Relaxed structures from a DFT study of these cases:
- an O vacancy with added N near the interface of amorphous Al2O3 on amorphous InGa3Zn2O8
- an O vacancy near the interface of amorphous Al2O3 on amorphous InGa3Zn2O8

They can include metastable forms and reference structures, such as a clean host or a free molecule. Learned potentials proposed many of the starting structures, and made any amorphous part.

A periodic cell (Al52Ga30In10NO157Zn20, charge -1), relaxed in r2SCAN:
270
Lattice="11 0 0 0 11 0 0 0 25.3497" pbc="T T T"
O 7.821 9.357 0.234
In 2.441 3.909 0.325
Ga 8.328 3.987 0.297
O 0.284 10.013 0.255
Zn 7.379 0.286 0.524
Zn 3.584 0.761 0.688
O 5.638 7.174 0.748
Ga 5.496 5.222 0.926
Ga 9.57 9.167 0.938
Ga 3.388 7.341 0.988
O 3.638 5.473 1.107
O 5.778 3.182 1.181
O 8.934 5.548 1.164
O 1.505 7.824 1.212
In 10.979 6.277 1.309
Zn 10.859 2.987 1.599
O 0.333 1.107 1.721
O 2.97 2.365 1.673
O 8.905 2.879 1.664
O 3.288 10.177 1.727
Zn 1.432 9.799 1.872
O 8.98 10.584 2.135
O 6.276 0.37 2.155
O 0.672 4.532 2.388
O 9.852 7.861 2.369
Ga 6.05 2.11 2.606
O 3.914 7.849 2.743
O 5.964 5.489 2.779
Zn 8.315 6.437 2.803
Ga 10.284 0.458 3.099
O 7.242 8.002 3.143
Zn 8.675 3.688 3.348
Ga 5.601 7.279 3.257
Ga 2.803 2.059 3.442
Ga 3.847 9.915 3.441
In 7.289 10.031 3.429
O 0.377 9.915 3.589
O 4.64 2.555 3.853
Zn 4.742 4.584 3.904
O 0.951 6.777 3.894
O 7.238 2.45 3.99
Ga 10.727 8.151 3.973
O 2.859 0.395 4.133
Ga 1.235 4.854 4.1
O 9.979 1.873 4.29
O 8.692 5.265 4.349
Zn 2.809 7.169 4.306
O 5.415 9.818 4.388
O 1.736 2.973 4.59
O 3.084 5.233 4.683
O 2.944 8.956 5.019
O 8.607 10.678 4.956
O 5.111 7.237 5.113
Zn 1.597 10.397 5.124
Ga 8.302 1.516 5.236
Ga 5.497 2.465 5.545
O 5.879 4.283 5.628
O 10.062 8.037 5.657
O 0.51 4.717 5.848
Zn 10.705 2.918 5.861
Ga 4.62 8.874 5.943
O 6.654 1.182 6.177
In 7.785 4.995 6.253
Zn 4.781 5.896 6.397
O 8.764 2.871 6.515
In 2.444 3.866 6.525
Zn 10.732 6.344 6.599
O 4.051 2.438 6.731
In 9.107 9.579 6.703
O 0.56 10.31 6.696
O 4.535 10.447 6.994
O 7.081 9.162 7.228
O 0.955 2.463 7.447
Ga 6.308 10.811 7.403
O 9.178 5.765 7.512
O 1.333 7.053 7.479
O 6.293 6.028 7.641
O 3.64 5.098 7.749
Zn 1.512 0.593 7.764
O 4.212 8.039 7.773
Ga 0.85 8.749 7.757
O 8.855 0.25 8.094
Ga 4.442 1.911 8.443
In 8.033 2.206 8.49
O 10.115 8.854 8.487
O 6.117 1.153 8.735
Zn 2.872 6.706 8.722
Ga 3.857 9.767 8.664
In 6.176 7.818 8.788
O 3.145 0.727 8.887
Ga 5.42 4.829 8.92
O 2.027 9.515 8.9
O 7.112 3.999 9.029
Ga 0.369 2.724 9.22
Zn 8.774 5.112 9.265
O 9.649 3.212 9.547
O 5.48 9.692 9.632
O 0.257 0.858 9.714
O 4.493 3.287 9.657
O 1.616 3.931 9.845
Ga 9.6 10.911 9.797
Ga 9.51 7.888 9.925
O 4.859 6.291 9.971
O 7.783 7.309 9.989
Zn 1.922 0.009 10.364
O 10.055 6.209 10.4
Zn 6.305 0.22 10.576
O 8.22 0.983 10.577
O 2.099 6.896 10.633
Ga 3.087 3.313 10.837
O 9.813 9.45 11.001
In 0.739 5.367 11.212
O 3.012 9.76 11.312
O 2.468 1.701 11.507
In 9.181 2.557 11.697
Zn 7.885 6.27 11.742
Ga 4.473 6.326 11.783
Ga 2.224 8.25 11.915
O 5.338 0.981 12.082
O 0.005 3.51 12.079
O 8.196 4.406 12.143
O 3.574 4.63 12.055
O 6.118 6.842 12.432
Zn 3.7 0.108 12.527
O 10.315 0.994 12.808
Ga 1.091 1.476 12.785
Ga 9.881 9.069 12.854
O 3.536 7.436 12.99
O 8.54 7.786 12.974
O 0.658 8.298 13.013
O 0.683 5.621 13.308
Ga 6.22 1.794 13.439
O 1.996 10.987 13.494
O 8.064 2.046 13.634
Ga 6.783 8.165 13.58
O 6.022 3.605 13.714
Zn 4.149 4.079 13.778
Al 7.849 4.052 13.844
O 6.593 9.964 13.798
Al 0.195 4.029 13.864
O 1.411 2.736 14.019
Al 0.74 7.034 14.303
O 9.725 9.97 14.447
Ga 9.469 0.883 14.586
O 9.56 3.984 14.59
O 7.525 5.564 14.803
Al 3.808 7.461 14.847
O 4.258 5.65 15.032
O 5.557 1.289 15.143
O 5.817 7.548 15.132
O 3.444 9.267 15.106
Al 2.066 10.42 15.141
O 2.148 6.781 15.276
Al 6.513 10.764 15.339
O 10.367 7.234 15.358
O 3.357 3.376 15.511
Al 5.929 5.709 15.685
Al 1.541 2.476 15.798
O 0.893 4.267 15.814
Al 2.593 5.092 15.842
Al 8.803 6.435 15.756
O 8.108 0.291 15.931
O 10.592 1.865 15.862
O 2.341 0.913 16.026
Al 9.982 8.954 15.966
O 0.722 9.613 16.021
O 8.304 8.161 16.105
Al 4.852 2.637 16.185
Al 9.84 3.502 16.366
O 5.887 4.052 16.543
O 5.799 9.738 16.555
Al 6.648 8.144 16.787
Al 4.128 9.315 16.773
O 8.18 2.794 16.912
O 9.045 5.119 16.947
O 4.109 7.595 17.013
O 6.768 6.298 17.234
Al 8.042 1.151 17.486
Al 7.394 4.29 17.51
O 2.68 5.259 17.587
O 2.945 10.167 17.628
O 4.383 1.877 17.665
O 1.652 2.549 17.741
Al 1.198 9.61 17.759
Al 2.752 0.99 17.902
Al 2.917 6.94 18.129
O 10.272 9.123 18.097
O 10.453 3.46 18.164
O 1.48 7.954 18.228
O 6.62 0.58 18.349
Al 1.291 4.318 18.32
O 9.46 0.817 18.485
Al 0.028 1.791 18.514
O 0.244 5.748 18.496
O 6.951 8.473 18.505
O 0.985 0.207 18.558
Al 9.604 5.086 18.861
Al 7.346 6.758 18.997
O 9.101 6.867 19.048
Al 10.854 7.43 18.962
Al 5.176 1.488 19.227
N 7.705 4.544 19.308
Al 6.443 9.981 19.408
Al 9.539 10.25 19.352
O 4.75 9.285 19.564
O 3.401 0.895 19.668
O 3.48 6.785 19.767
O 1.948 4.249 20.048
O 5.939 6.369 20.009
O 0.553 1.907 20.233
O 5.896 2.788 20.239
O 8.044 10.112 20.231
Al 1.101 0.154 20.458
Al 6.033 4.636 20.486
O 5.675 0.327 20.578
O 9.971 4.767 20.644
Al 4.955 7.79 20.575
O 2.172 9.711 20.585
O 0.253 7.461 20.694
Al 3.866 10.422 20.66
Al 2.97 5.501 20.822
O 10.54 10.334 20.764
Al 8.458 3.988 21.038
Al 1.394 3.033 21.245
O 4.378 4.604 21.396
Al 1.792 8.155 21.546
O 6.379 8.513 21.458
Al 6.579 1.581 21.584
Al 0.157 5.793 21.616
O 8.285 2.316 21.812
O 7.167 4.837 21.947
O 3.696 8.199 21.868
Al 7.657 9.573 21.892
O 1.911 6.294 21.96
O 2.791 2.423 22.204
O 1.095 0.421 22.253
O 0.625 4.043 22.409
O 3.953 10.89 22.496
Al 10.684 10.252 22.593
O 6.977 0.051 22.723
Al 4.203 3.373 22.656
O 9.169 9.098 22.745
O 5.677 2.433 22.865
Al 2.56 0.838 23.026
O 0.875 8.873 23.045
O 10.177 6.051 23.064
Al 6.7 5.726 23.396
O 5.121 6.367 23.445
Al 8.832 1.964 23.545
Al 4.275 7.856 23.469
Al 5.397 10.745 23.537
Al 9.39 7.506 23.587
O 10.068 0.675 23.85
Al 10.948 4.342 23.976
O 7.698 7.092 23.984
O 9.31 3.633 24.075
O 5.46 9.077 24.113
O 4.093 3.482 24.416
O 2.943 8.019 24.623
O 2.158 0.677 24.694
Al 5.766 2.576 24.745
O 7.552 1.916 24.8
O 6.696 4.597 24.826
Al 1.112 8.46 24.792
O 5.187 0.819 24.929
Al 6.663 8.14 25.035
O 0.581 2.798 25.055
O 0.955 5.328 25.055
O 10.316 7.82 25.066
Al 0.448 0.907 25.196

A periodic cell (Al52Ga30In10NO157Zn20, net moment 1 μB), relaxed in r2SCAN:
270
Lattice="11 0 0 0 11 0 0 0 25.3497" pbc="T T T"
Ga 8.363 3.905 0.234
O 7.86 9.385 0.236
O 0.277 9.913 0.286
In 2.509 3.908 0.438
Zn 7.564 0.337 0.725
Zn 3.593 0.683 0.69
O 5.614 7.204 0.769
Ga 9.579 9.093 0.935
Ga 5.535 5.238 0.972
Ga 3.423 7.348 1.011
O 5.772 3.19 1.216
O 3.678 5.476 1.163
O 8.944 5.462 1.167
O 1.503 7.733 1.204
In 10.975 6.194 1.264
O 8.971 2.819 1.619
O 2.979 2.295 1.682
Zn 10.918 2.869 1.706
O 3.286 10.103 1.728
O 0.356 0.987 1.772
Zn 1.433 9.714 1.907
O 8.978 10.556 2.145
O 6.267 0.349 2.188
O 0.775 4.463 2.337
O 9.855 7.798 2.335
Ga 6.027 2.093 2.626
O 5.999 5.502 2.81
Zn 8.295 6.4 2.779
O 3.912 7.822 2.788
O 7.253 7.993 3.128
Ga 10.282 0.378 3.168
Zn 8.683 3.673 3.283
Ga 5.609 7.285 3.318
Ga 2.812 2.011 3.462
Ga 3.84 9.857 3.452
In 7.28 10.011 3.479
O 0.371 9.832 3.606
O 7.269 2.449 3.949
O 4.637 2.537 3.872
Zn 4.764 4.572 3.913
O 0.943 6.718 3.876
Ga 10.704 8.072 3.966
O 2.854 0.341 4.129
Ga 1.257 4.811 4.086
O 10.002 1.861 4.283
O 8.715 5.235 4.315
Zn 2.788 7.134 4.34
O 5.408 9.77 4.399
O 1.743 2.943 4.587
O 3.097 5.206 4.683
O 8.657 10.681 4.933
O 2.94 8.915 5.047
Zn 1.594 10.35 5.133
Ga 8.305 1.522 5.217
O 5.137 7.219 5.154
Ga 5.483 2.446 5.568
O 5.897 4.256 5.627
O 10.03 7.997 5.642
O 0.516 4.697 5.833
Zn 10.703 2.903 5.865
Ga 4.613 8.852 5.975
O 6.649 1.142 6.121
In 7.806 4.986 6.223
Zn 4.798 5.857 6.407
O 8.755 2.86 6.506
In 2.437 3.859 6.535
Zn 10.744 6.327 6.599
O 4.04 2.429 6.738
In 9.122 9.571 6.698
O 0.545 10.294 6.692
O 4.532 10.445 6.997
O 7.086 9.16 7.206
O 0.954 2.451 7.441
Ga 6.309 10.808 7.396
O 9.191 5.733 7.497
O 1.353 7.047 7.451
O 6.311 6.012 7.643
O 3.643 5.085 7.748
Zn 1.504 0.58 7.762
O 4.214 8.043 7.789
Ga 0.86 8.735 7.758
O 8.848 0.247 8.089
Ga 4.437 1.917 8.452
In 8.035 2.216 8.486
O 10.121 8.825 8.459
O 6.121 1.168 8.704
Zn 2.888 6.701 8.702
Ga 3.858 9.781 8.677
In 6.182 7.82 8.773
O 3.142 0.733 8.892
Ga 5.443 4.827 8.935
O 2.022 9.529 8.894
O 7.124 3.998 9.072
Ga 0.371 2.735 9.21
Zn 8.775 5.128 9.264
O 9.653 3.224 9.534
O 5.493 9.705 9.623
O 0.248 0.874 9.712
O 4.502 3.292 9.663
O 1.621 3.95 9.815
Ga 9.584 10.944 9.796
Ga 9.514 7.898 9.911
O 4.863 6.297 9.957
O 7.789 7.312 9.971
Zn 1.907 0.039 10.361
O 10.078 6.227 10.373
Zn 6.294 0.242 10.567
O 8.203 1.014 10.567
O 2.125 6.922 10.614
Ga 3.084 3.339 10.824
O 9.801 9.474 10.973
In 0.76 5.391 11.183
O 3.009 9.805 11.305
O 2.451 1.739 11.503
In 9.159 2.606 11.669
Zn 7.841 6.313 11.726
Ga 4.431 6.365 11.755
Ga 2.205 8.295 11.878
O 5.305 1.03 12.048
O 0.009 3.53 12.048
O 3.529 4.672 12.038
O 8.201 4.465 12.12
O 6.077 6.908 12.399
Zn 3.666 0.169 12.521
O 10.284 1.056 12.793
Ga 1.061 1.542 12.767
Ga 9.86 9.111 12.823
O 3.496 7.476 12.969
O 8.507 7.842 12.951
O 0.639 8.335 12.972
O 0.686 5.646 13.284
Ga 6.181 1.88 13.383
O 1.952 0.044 13.487
Ga 6.744 8.246 13.517
O 8.027 2.114 13.606
O 5.989 3.69 13.638
Al 0.165 4.061 13.82
Zn 4.11 4.14 13.768
Al 7.829 4.102 13.812
O 6.574 10.041 13.755
O 1.386 2.787 14.025
Al 0.731 7.07 14.253
O 9.728 10.03 14.409
Ga 9.45 0.95 14.56
O 9.545 4.027 14.558
O 7.5 5.623 14.772
Al 3.753 7.512 14.805
O 4.215 5.719 15.01
O 5.527 1.379 15.1
O 5.787 7.628 15.083
O 3.381 9.308 15.086
Al 2.014 10.476 15.131
O 2.107 6.828 15.272
O 10.356 7.294 15.295
Al 6.487 10.861 15.286
O 3.318 3.444 15.512
Al 5.891 5.808 15.624
Al 8.802 6.495 15.694
Al 1.514 2.511 15.803
O 8.087 0.36 15.895
O 10.579 1.908 15.852
O 0.843 4.298 15.858
Al 2.546 5.146 15.853
Al 9.976 9.002 15.899
O 2.337 0.951 16.036
O 8.304 8.224 16.067
O 0.69 9.668 16.053
Al 4.828 2.712 16.16
Al 9.876 3.583 16.352
O 5.869 4.14 16.443
O 5.757 9.831 16.488
Al 6.628 8.251 16.697
Al 4.097 9.37 16.725
O 8.178 2.862 16.892
O 9.052 5.191 16.882
O 4.114 7.658 17.015
O 6.745 6.406 17.194
Al 7.398 4.411 17.326
Al 8.059 1.215 17.454
O 2.647 5.314 17.601
O 4.394 1.961 17.657
O 2.951 10.196 17.655
O 1.638 2.575 17.76
Al 1.196 9.618 17.788
Al 2.769 1.031 17.907
O 10.416 3.468 18.183
Al 2.952 6.982 18.151
O 1.482 7.948 18.242
O 10.271 9.099 18.162
O 6.627 0.654 18.328
Al 1.283 4.344 18.349
O 6.956 8.634 18.416
O 9.453 0.819 18.476
Al 0.019 1.81 18.532
O 0.984 0.221 18.586
O 0.19 5.724 18.605
Al 7.314 6.972 18.91
Al 9.553 4.998 19.005
Al 10.829 7.426 18.971
N 7.621 4.598 19.145
O 9.033 6.815 19.107
Al 5.217 1.581 19.214
Al 6.467 10.118 19.382
Al 9.544 10.259 19.362
O 3.487 0.944 19.663
O 4.831 9.36 19.66
O 3.568 6.806 19.778
O 1.99 4.258 20.071
O 6.081 6.475 20.067
O 0.573 1.92 20.249
O 6.02 2.908 20.172
O 8.044 10.086 20.242
Al 1.08 0.169 20.484
Al 6.25 4.719 20.53
O 5.798 0.466 20.622
O 2.193 9.753 20.594
O 9.933 4.681 20.729
O 0.259 7.501 20.693
Al 5 7.845 20.654
Al 3.877 10.483 20.679
Al 3.037 5.511 20.829
O 10.527 10.353 20.79
Al 1.41 3.047 21.255
O 4.469 4.636 21.408
Al 6.648 1.813 21.505
Al 1.812 8.167 21.542
Al 0.147 5.832 21.578
O 6.343 8.572 21.647
O 1.901 6.277 21.934
O 3.682 8.211 21.894
Al 7.692 9.578 21.91
O 8.328 2.358 21.978
O 7.261 4.905 22.067
O 2.799 2.448 22.242
Al 8.933 4.222 22.154
O 1.104 0.422 22.281
O 0.578 4.007 22.439
O 4.009 10.934 22.492
Al 10.714 10.198 22.605
Al 4.221 3.413 22.672
O 9.184 9.071 22.735
O 9.871 6.043 22.8
O 7.184 0.118 22.856
O 5.706 2.469 22.866
O 0.903 8.846 23.047
Al 2.579 0.836 23.052
Al 8.532 1.386 23.476
Al 6.646 5.786 23.475
O 5.07 6.404 23.483
Al 4.284 7.927 23.5
Al 5.46 10.813 23.547
Al 9.319 7.486 23.568
O 10.03 0.496 23.886
O 9.326 3.758 23.943
Al 0.091 3.984 24.089
O 7.652 7.126 24.072
O 5.452 9.156 24.172
O 4.097 3.504 24.434
O 2.155 0.572 24.706
O 2.952 8.034 24.651
Al 5.751 2.608 24.783
Al 1.125 8.404 24.794
O 5.166 0.877 24.917
O 7.58 1.929 24.881
O 6.693 4.59 24.851
O 0.963 5.186 25.022
O 10.337 7.718 25.006
O 0.557 2.612 25.106
Al 6.645 8.208 25.094
Al 0.447 0.767 25.244

A periodic cell (Al52Ga30In10NO157Zn20, net moment 1 μB), relaxed in r2SCAN:
270
Lattice="11 0 0 0 11 0 0 0 25.3497" pbc="T T T"
O 7.832 9.352 0.24
In 2.446 3.902 0.341
Ga 8.34 4.005 0.288
O 0.3 9.999 0.265
Zn 7.432 0.288 0.562
Zn 3.591 0.753 0.702
O 5.612 7.152 0.708
Ga 5.496 5.204 0.939
Ga 9.582 9.16 0.942
Ga 3.411 7.328 0.995
O 3.64 5.456 1.131
O 5.774 3.18 1.18
O 8.947 5.557 1.15
O 1.522 7.811 1.222
In 10.995 6.271 1.317
O 8.908 2.885 1.645
Zn 10.863 2.979 1.608
O 0.338 1.103 1.726
O 2.971 2.357 1.679
O 3.298 10.163 1.73
Zn 1.445 9.779 1.884
O 8.98 10.593 2.125
O 6.27 0.366 2.153
O 0.683 4.523 2.387
O 9.856 7.861 2.371
Ga 6.043 2.106 2.605
O 5.973 5.491 2.783
Zn 8.319 6.445 2.789
O 3.931 7.841 2.752
Ga 10.287 0.453 3.103
O 7.236 8.008 3.107
Zn 8.67 3.693 3.332
Ga 5.608 7.273 3.293
Ga 2.801 2.054 3.449
Ga 3.857 9.912 3.445
In 7.285 10.031 3.428
O 0.377 9.912 3.591
O 4.638 2.555 3.854
Zn 4.735 4.582 3.893
O 0.945 6.772 3.892
O 7.241 2.455 3.974
Ga 10.727 8.149 3.977
O 2.864 0.389 4.133
Ga 1.238 4.851 4.102
O 9.982 1.878 4.282
O 8.699 5.274 4.33
Zn 2.802 7.169 4.296
O 5.42 9.819 4.401
O 1.738 2.974 4.596
O 3.087 5.238 4.684
O 8.608 10.687 4.943
O 2.948 8.949 5.019
O 5.138 7.241 5.135
Zn 1.602 10.391 5.122
Ga 8.303 1.527 5.222
Ga 5.491 2.472 5.546
O 5.881 4.286 5.619
O 10.065 8.045 5.662
O 0.511 4.722 5.85
Zn 10.707 2.92 5.852
Ga 4.616 8.874 5.951
O 6.657 1.196 6.173
In 7.788 5.01 6.227
Zn 4.783 5.884 6.392
O 8.759 2.891 6.495
In 2.44 3.868 6.531
Zn 10.734 6.348 6.596
O 4.049 2.44 6.735
In 9.102 9.589 6.691
O 0.574 10.319 6.7
O 4.527 10.454 7
O 7.079 9.17 7.23
O 0.95 2.465 7.442
Ga 6.303 10.819 7.385
O 9.167 5.788 7.499
O 1.315 7.063 7.503
O 6.296 6.022 7.641
Zn 1.531 0.609 7.749
O 3.64 5.1 7.748
O 4.21 8.046 7.771
Ga 0.849 8.766 7.767
O 8.854 0.269 8.064
Ga 4.442 1.912 8.444
In 8.018 2.212 8.453
O 10.109 8.9 8.497
O 6.114 1.148 8.73
Zn 2.883 6.72 8.698
Ga 3.856 9.773 8.671
In 6.175 7.82 8.778
O 3.138 0.739 8.903
Ga 5.423 4.83 8.918
O 2.03 9.515 8.919
O 7.11 3.995 9.054
Ga 0.358 2.723 9.213
Zn 8.774 5.109 9.24
O 9.632 3.208 9.518
O 0.247 0.865 9.721
O 4.497 3.288 9.659
O 5.465 9.679 9.651
O 1.621 3.933 9.816
Ga 9.601 10.897 9.759
Ga 9.505 7.894 9.91
O 4.862 6.295 9.962
O 7.778 7.321 9.992
Zn 1.903 0.022 10.366
O 10.061 6.215 10.369
Zn 6.298 0.21 10.571
O 8.213 0.955 10.563
O 2.128 6.916 10.628
Ga 3.085 3.321 10.824
O 9.814 9.45 10.996
In 0.763 5.394 11.148
O 2.993 9.794 11.338
O 2.459 1.732 11.541
In 9.136 2.545 11.646
Zn 7.868 6.269 11.719
Ga 4.454 6.338 11.762
Ga 2.222 8.271 11.91
O 10.983 3.502 11.972
O 3.546 4.648 12.044
O 5.325 1.002 12.068
O 8.224 4.422 12.155
O 6.104 6.836 12.428
Zn 3.679 0.15 12.532
O 10.301 1.055 12.83
Ga 1.084 1.516 12.813
Ga 9.872 9.06 12.831
O 3.525 7.442 12.985
O 8.533 7.779 12.971
O 0.656 8.295 13.009
O 0.653 5.607 13.272
Ga 6.195 1.843 13.408
O 1.968 0.029 13.517
Ga 6.772 8.181 13.537
O 8.042 2.084 13.63
O 6.005 3.65 13.696
Al 0.082 4.019 13.685
Zn 4.129 4.112 13.766
Al 7.84 4.056 13.842
O 6.592 9.976 13.77
O 1.314 2.819 14.062
Al 0.735 7.011 14.272
O 9.731 9.979 14.419
Ga 9.461 0.9 14.579
O 9.574 4.011 14.602
O 7.525 5.552 14.833
Al 3.777 7.459 14.827
O 4.253 5.667 15.036
O 5.542 1.326 15.116
O 5.827 7.559 15.115
O 3.39 9.257 15.093
Al 2.023 10.428 15.152
O 2.128 6.75 15.263
O 10.37 7.225 15.333
Al 6.502 10.807 15.293
O 3.338 3.388 15.495
Al 5.917 5.734 15.678
Al 8.816 6.432 15.748
Al 1.502 2.478 15.833
O 8.097 0.318 15.905
O 10.577 1.862 15.88
Al 2.599 5.09 15.875
Al 9.983 8.946 15.906
O 2.324 0.918 16.031
O 0.908 4.247 16.101
O 8.319 8.162 16.095
O 0.689 9.617 16.063
Al 4.836 2.656 16.175
Al 9.887 3.516 16.379
O 5.873 4.079 16.542
O 5.771 9.778 16.493
Al 6.636 8.197 16.707
Al 4.109 9.335 16.735
O 8.18 2.82 16.932
O 9.057 5.125 16.965
O 4.137 7.62 17.007
O 6.785 6.315 17.254
Al 7.401 4.347 17.443
Al 8.053 1.162 17.472
O 2.75 5.279 17.614
O 2.94 10.161 17.633
O 4.378 1.893 17.656
O 1.646 2.497 17.792
Al 1.194 9.584 17.8
Al 2.752 0.982 17.914
Al 2.971 6.955 18.149
O 10.431 3.429 18.202
Al 1.299 4.319 18.215
O 10.271 9.054 18.19
O 6.619 0.602 18.328
O 1.508 7.929 18.255
O 6.965 8.592 18.418
O 9.454 0.79 18.486
O 0.238 5.743 18.495
O 0.969 0.173 18.598
Al 0.032 1.769 18.55
Al 9.661 5.01 18.876
Al 7.309 6.963 18.954
Al 10.859 7.409 18.984
O 9.021 6.74 19.103
Al 5.177 1.502 19.214
N 7.712 4.36 19.341
Al 6.442 10.051 19.387
Al 9.538 10.236 19.383
O 4.794 9.276 19.608
O 3.429 0.883 19.663
O 3.552 6.776 19.781
O 1.935 4.248 20.01
O 6.013 6.338 19.96
O 5.966 2.8 20.201
O 8.027 10.088 20.241
O 0.54 1.885 20.269
Al 1.08 0.133 20.493
Al 6.034 4.626 20.52
O 5.692 0.353 20.568
Al 4.979 7.769 20.615
O 2.169 9.698 20.587
O 9.967 4.745 20.664
O 0.235 7.444 20.71
Al 3.863 10.409 20.67
Al 2.97 5.481 20.79
O 10.518 10.329 20.805
Al 1.403 3.04 21.225
Al 8.51 3.958 21.185
O 4.383 4.578 21.367
O 6.432 8.408 21.483
Al 6.598 1.552 21.606
Al 0.17 5.785 21.636
Al 1.796 8.151 21.564
O 8.302 2.282 21.849
O 1.929 6.288 21.936
O 3.707 8.212 21.88
Al 7.657 9.535 21.907
O 7.179 4.842 21.955
O 2.792 2.42 22.195
O 1.103 0.391 22.281
O 0.64 4.045 22.406
O 3.963 10.893 22.491
Al 10.684 10.233 22.629
O 6.963 0.02 22.719
Al 4.197 3.373 22.663
O 5.685 2.444 22.847
O 9.169 9.081 22.766
Al 2.568 0.838 23.035
O 10.169 6.034 23.067
O 0.879 8.849 23.056
Al 6.697 5.732 23.412
O 5.107 6.337 23.388
Al 4.279 7.836 23.479
Al 8.847 1.931 23.584
Al 9.392 7.489 23.606
Al 5.391 10.732 23.555
O 10.075 0.649 23.879
Al 10.969 4.31 23.987
O 7.697 7.083 24.007
O 9.313 3.622 24.054
O 5.464 9.061 24.113
O 4.096 3.48 24.417
O 2.949 7.996 24.628
O 2.17 0.677 24.703
Al 5.768 2.569 24.746
O 7.549 1.894 24.803
O 6.7 4.587 24.823
Al 1.125 8.442 24.805
O 5.172 0.826 24.92
O 0.58 2.787 25.053
O 0.964 5.317 25.054
O 10.328 7.808 25.075
Al 6.669 8.143 25.053
Al 0.464 0.893 25.213
